Relaxed surfaces of CdNa7OF23Mg8 (Pm)

Miller indices refer to the conventional cell with roughly a = 5.5 Å, b = 15.2 Å, c = 5.3 Å, beta = 89.8°. A slab's termination, or an adsorbate's site, needn't be the most stable one. Unless it was free, the lattice is the bulk crystal's, which may come from another functional.

A (010) slab (1 Cd, 23 F, 8 Mg, 7 Na and 1 O atoms), relaxed in r2SCAN with the first 14 atoms held:
40
Lattice="5.3228 0 0 0.0159 5.5043 0 0 0 28.6816" pbc="T T F"
Mg 2.64 5.492 11.669
Mg 0.042 2.761 11.766
F 1.091 1.158 12.182
F 1.609 3.859 12.197
F 3.168 0.172 13.614
F 4.794 2.935 13.643
Na 2.587 2.444 13.691
Na 0.085 5.22 13.664
F 1.067 1.131 15.169
F 1.588 3.88 15.182
Mg 2.658 0 15.529
Mg 5.317 2.756 15.542
F 3.722 1.635 15.906
F 4.259 4.388 15.917
F 1.553 3.991 7.337
F 1.232 1.278 7.402
Mg 0.169 2.796 7.882
Mg 2.563 0.006 7.98
F 3.978 1.474 8.216
F 4.211 4.275 8.189
Cd 5.319 0.219 9.726
Na 2.778 3.01 9.745
F 0.527 2.624 9.811
O 2.06 5.329 9.817
F 3.849 1.573 11.266
F 4.301 4.377 11.313
Na 5.247 0.295 17.437
F 0.49 2.581 17.445
Na 2.723 3.05 17.435
F 2.174 5.342 17.44
F 3.705 1.65 18.975
F 4.274 4.401 18.974
Mg 5.33 2.747 19.359
Mg 2.656 5.5 19.357
F 1.024 1.089 19.701
F 1.628 3.842 19.697
Na 2.749 2.425 21.074
Na 5.238 5.176 21.073
F 3.079 0.202 21.241
F 4.893 2.955 21.243

A (010) slab (1 Cd, 23 F, 8 Mg, 7 Na and 1 O atoms), relaxed in r2SCAN with the first 14 atoms held:
40
Lattice="5.3228 0 0 0.0159 5.5043 0 0 0 28.5729" pbc="T T F"
F 1.091 1.158 12.671
F 1.609 3.859 12.656
Mg 0.042 2.761 13.087
Mg 2.64 5.492 13.184
F 4.306 4.382 13.507
F 3.842 1.579 13.552
Cd 0.024 0.246 15.049
F 0.499 2.604 15.049
Na 2.732 3.027 15.049
O 2.085 5.324 15.049
F 3.842 1.579 16.547
F 4.306 4.382 16.592
Mg 2.64 5.492 16.915
Mg 0.042 2.761 17.012
F 0.418 2.557 7.411
F 2.249 5.313 7.423
Na 0.089 0.332 7.583
Na 2.565 3.086 7.581
F 3.688 1.672 8.966
F 4.299 4.427 8.958
Mg 2.67 0.008 9.314
Mg 5.307 2.765 9.296
F 1.051 1.118 9.678
F 1.607 3.866 9.67
F 3.165 0.173 11.239
Na 2.59 2.439 11.174
F 4.799 2.935 11.208
Na 0.083 5.215 11.198
F 1.093 1.16 17.458
F 1.605 3.862 17.474
F 3.177 0.153 18.847
F 4.782 2.918 18.88
Na 2.56 2.486 19.036
Na 0.11 5.26 19.002
F 1.178 1.228 20.532
F 1.467 3.981 20.536
Mg 2.744 5.48 20.728
Mg 5.239 2.736 20.755
F 3.8 1.529 21.157
F 4.167 4.281 21.191

A (101) slab (3 Cd, 69 F, 24 Mg, 21 Na and 3 O atoms), relaxed in r2SCAN with the first 40 atoms held:
120
Lattice="7.646 0 0 0 15.2789 0 0 0 25.1569" pbc="T T F"
Na 3.915 3.887 11.242
Na 3.915 11.392 11.242
Na 0.005 3.861 11.367
Na 0.005 11.418 11.367
F 2.421 1.498 11.545
F 5.613 2.393 11.52
F 5.642 5.379 11.52
F 2.546 6.103 11.498
F 2.546 9.176 11.498
F 5.642 9.9 11.52
F 5.613 12.886 11.52
F 2.421 13.781 11.545
Cd 0.418 0 11.703
Na 0.516 7.639 11.662
Na 4.234 0 11.751
Na 4.254 7.639 11.757
O 6.338 0 12.88
F 6.29 7.639 12.96
F 0.334 2.379 13.104
F 0.33 5.366 13.068
F 0.33 9.913 13.068
F 0.334 12.9 13.104
F 2.737 3.84 13.172
F 2.737 11.439 13.172
Mg 6.073 1.865 13.396
Mg 2.245 5.739 13.424
Mg 6.059 5.725 13.428
Mg 2.245 9.54 13.424
Mg 6.059 9.554 13.428
Mg 6.073 13.413 13.396
Mg 2.216 1.963 13.462
Mg 2.216 13.316 13.462
F 1.785 0 13.682
F 1.773 7.639 13.66
F 4.117 1.542 13.824
F 4.154 6.113 13.795
F 4.154 9.165 13.795
F 4.117 13.737 13.824
F 5.828 3.811 13.915
F 5.828 11.468 13.915
Na 0.118 4.126 7.63
Na 0.118 11.153 7.63
F 5.949 1.407 7.708
F 1.625 2.474 7.664
Na 3.356 3.868 7.731
F 1.806 5.512 7.67
F 6.261 6.066 7.688
F 6.261 9.213 7.688
F 1.806 9.767 7.67
Na 3.356 11.411 7.731
F 1.625 12.805 7.664
F 5.949 13.872 7.708
Na 0.248 0 7.891
Na 4.43 7.639 7.921
Cd 4.223 0 8.019
Na 0.322 7.639 7.951
O 2.371 0 8.891
F 2.451 7.639 9.146
F 4.054 5.365 9.236
F 4.054 9.914 9.236
F 4.005 2.353 9.279
F 6.424 3.82 9.34
F 6.424 11.459 9.34
F 4.005 12.926 9.279
Mg 2.081 1.864 9.512
Mg 2.081 13.414 9.512
Mg 5.909 1.957 9.639
Mg 5.963 5.737 9.605
Mg 2.142 5.771 9.605
Mg 2.142 9.508 9.605
Mg 5.963 9.542 9.605
Mg 5.909 13.322 9.639
F 5.495 0 9.939
F 0.165 1.507 9.93
F 0.231 6.112 9.94
F 5.513 7.639 9.868
F 0.231 9.167 9.94
F 0.165 13.772 9.93
F 1.878 3.831 10.009
F 1.878 11.448 10.009
Na 0.183 3.866 15.189
Na 0.183 11.413 15.189
F 6.41 1.522 15.33
F 1.937 2.414 15.33
Na 4.009 3.839 15.347
F 1.941 5.397 15.334
F 6.508 6.1 15.303
F 6.508 9.179 15.303
F 1.941 9.882 15.334
Na 4.009 11.44 15.347
F 1.937 12.865 15.33
F 6.41 13.757 15.33
Na 4.352 7.639 15.609
Na 0.511 0 15.709
Cd 4.284 0 15.651
Na 0.553 7.639 15.678
O 2.553 0 16.826
F 4.247 5.57 16.942
F 4.247 9.709 16.942
F 4.289 2.182 16.961
F 2.496 7.639 17.019
F 4.289 13.097 16.961
F 6.399 3.853 17.057
F 6.399 11.426 17.057
Mg 2.289 1.91 17.202
Mg 6.204 1.928 17.216
Mg 2.291 5.651 17.229
Mg 6.196 5.77 17.19
Mg 6.196 9.509 17.19
Mg 2.291 9.627 17.229
Mg 2.289 13.369 17.202
Mg 6.204 13.351 17.216
F 5.832 0 17.504
F 5.848 7.639 17.548
F 0.398 1.696 17.608
F 0.425 5.984 17.588
F 0.425 9.295 17.588
F 0.398 13.583 17.608
F 2.282 3.803 17.727
F 2.282 11.476 17.727

A (10-1) slab (3 Cd, 69 F, 24 Mg, 21 Na and 3 O atoms), relaxed in r2SCAN with the first 40 atoms held:
120
Lattice="7.6681 0 0 0 15.2789 0 0 0 25.0926" pbc="T T F"
Na 7.567 7.639 11.231
Na 3.819 0 11.338
Cd 7.605 0 11.33
Na 3.825 7.639 11.319
F 5.887 1.542 11.524
F 1.334 2.379 11.461
F 1.298 5.366 11.463
F 5.859 6.113 11.486
F 5.859 9.165 11.486
F 1.298 9.913 11.463
F 1.334 12.9 11.461
F 5.887 13.737 11.524
Na 3.299 3.887 11.64
Na 3.299 11.392 11.64
Na 7.256 3.861 11.731
Na 7.256 11.418 11.731
F 5.188 3.84 12.882
F 5.188 11.439 12.882
F 3.509 6.103 13.017
F 3.509 9.176 13.017
O 1.055 0 13.095
F 3.552 1.498 13.143
F 1.133 7.639 13.145
F 3.552 13.781 13.143
Mg 1.562 1.865 13.376
Mg 5.461 1.963 13.413
Mg 1.594 5.725 13.392
Mg 5.424 5.739 13.382
Mg 5.424 9.54 13.382
Mg 1.594 9.554 13.392
Mg 5.461 13.316 13.413
Mg 1.562 13.413 13.376
F 2.073 3.811 13.639
F 2.073 11.468 13.639
F 7.341 5.379 13.744
F 7.341 9.9 13.744
F 7.34 2.393 13.774
F 7.34 12.886 13.774
F 5.666 0 13.85
F 5.644 7.639 13.862
F 2.155 1.594 7.641
F 5.456 2.31 7.633
F 2.102 6.098 7.648
Na 3.746 7.639 7.619
F 2.102 9.181 7.648
F 5.456 12.969 7.633
F 2.155 13.685 7.641
F 5.277 5.425 7.664
Na 0.462 7.639 7.706
F 5.277 9.854 7.664
Na 6.952 0 7.787
Na 3.624 3.883 7.907
Na 7.057 3.964 7.863
Na 7.057 11.315 7.863
Na 3.624 11.396 7.907
Cd 3.573 0 7.989
F 1.41 3.837 8.981
F 1.41 11.442 8.981
F 7.46 6.09 9.187
F 7.46 9.189 9.187
O 5.16 0 9.267
F 7.507 1.496 9.351
F 5.07 7.639 9.375
F 7.507 13.783 9.351
Mg 1.713 5.708 9.549
Mg 1.713 9.571 9.549
Mg 5.532 1.921 9.581
Mg 1.708 2.002 9.559
Mg 5.533 5.742 9.584
Mg 5.533 9.537 9.584
Mg 1.708 13.276 9.559
Mg 5.532 13.358 9.581
F 6.006 3.827 9.848
F 6.006 11.452 9.848
F 2.032 0 9.92
F 3.615 2.363 9.876
F 3.615 5.34 9.904
F 3.615 9.938 9.904
F 3.615 12.916 9.876
F 1.93 7.639 9.966
Na 3.66 7.639 15.18
Cd 3.669 0 15.276
F 1.957 1.547 15.32
F 5.037 2.422 15.254
F 4.981 5.404 15.262
F 1.894 6.125 15.293
Na 7.467 7.639 15.283
F 1.894 9.154 15.293
F 4.981 9.875 15.262
F 5.037 12.857 15.254
F 1.957 13.732 15.32
Na 7.313 0 15.437
Na 7.112 3.827 15.598
Na 7.112 11.452 15.598
Na 3.317 3.846 15.656
Na 3.317 11.433 15.656
O 5.119 0 16.774
F 7.297 1.819 16.945
F 1.36 3.852 16.943
F 7.254 5.894 16.886
F 7.254 9.385 16.886
F 1.36 11.427 16.943
F 7.297 13.46 16.945
F 5.156 7.639 17.039
Mg 5.3 1.897 17.141
Mg 5.3 13.382 17.141
Mg 1.555 1.879 17.207
Mg 5.304 5.7 17.155
Mg 1.54 5.807 17.174
Mg 1.54 9.472 17.174
Mg 5.304 9.579 17.155
Mg 1.555 13.4 17.207
F 5.623 3.827 17.514
F 3.416 5.537 17.53
F 3.416 9.742 17.53
F 5.623 11.452 17.514
F 1.577 0 17.641
F 3.408 2.222 17.551
F 3.408 13.056 17.551
F 1.518 7.639 17.724

A (100) slab (2 Cd, 46 F, 16 Mg, 14 Na and 2 O atoms), relaxed in r2SCAN with the first 32 atoms held:
80
Lattice="5.3228 0 0 0 15.2789 0 0 0 25.3268" pbc="T T F"
Na 2.603 3.887 10.976
Na 2.603 11.392 10.976
F 0.515 0 11.137
F 0.508 7.639 11.113
Mg 0.058 1.963 11.293
Mg 0.01 5.739 11.289
Mg 0.01 9.54 11.289
Mg 0.058 13.316 11.293
F 4.81 3.84 11.468
F 4.81 11.439 11.468
Na 2.748 0 11.559
Na 2.739 7.639 11.577
F 1.625 2.393 12.391
F 1.604 5.379 12.413
F 1.604 9.9 12.413
F 1.625 12.886 12.391
F 4.322 1.542 12.914
F 4.275 6.113 12.921
F 4.275 9.165 12.921
F 4.322 13.737 12.914
Na 0.101 3.861 13.753
Na 0.101 11.418 13.753
O 2.101 0 13.857
F 2.191 7.639 13.878
Mg 2.656 1.865 14.025
Mg 2.689 5.725 14.037
Mg 2.689 9.554 14.037
Mg 2.656 13.413 14.025
F 3.2 3.811 14.209
F 3.2 11.468 14.209
Cd 0.055 0 14.283
Na 5.281 7.639 14.325
F 4.347 5.862 7.62
F 4.347 9.417 7.62
F 4.399 1.768 7.654
F 4.399 13.511 7.654
O 2.135 0 8.294
Na 5.177 3.85 8.29
F 2.188 7.639 8.303
Na 5.177 11.429 8.29
Cd 0.072 0 8.475
F 2.852 3.808 8.508
F 2.852 11.471 8.508
Mg 2.718 1.801 8.639
Mg 2.742 5.788 8.607
Na 5.286 7.639 8.583
Mg 2.742 9.491 8.607
Mg 2.718 13.478 8.639
F 1.055 2.336 9.635
F 1.061 5.414 9.6
F 1.061 9.865 9.6
F 1.055 12.943 9.635
F 3.727 1.626 10.281
F 3.674 6.045 10.271
F 3.674 9.234 10.271
F 3.727 13.653 10.281
F 1.071 2.374 15.102
F 1.023 5.442 15.056
F 1.023 9.837 15.056
F 1.071 12.905 15.102
F 3.872 1.54 15.648
F 3.872 13.739 15.648
F 3.713 6.029 15.739
F 3.713 9.25 15.739
Mg 0.15 2.005 16.745
Na 2.64 3.865 16.688
Mg 0.079 5.668 16.715
Mg 0.079 9.611 16.715
Na 2.64 11.414 16.688
Mg 0.15 13.274 16.745
F 0.245 0 16.801
F 0.151 7.639 16.791
Na 2.58 0 16.913
F 4.854 3.82 17.062
Na 2.503 7.639 17.075
F 4.854 11.459 17.062
F 1.792 2.028 17.666
F 1.678 5.612 17.708
F 1.678 9.667 17.708
F 1.792 13.251 17.666
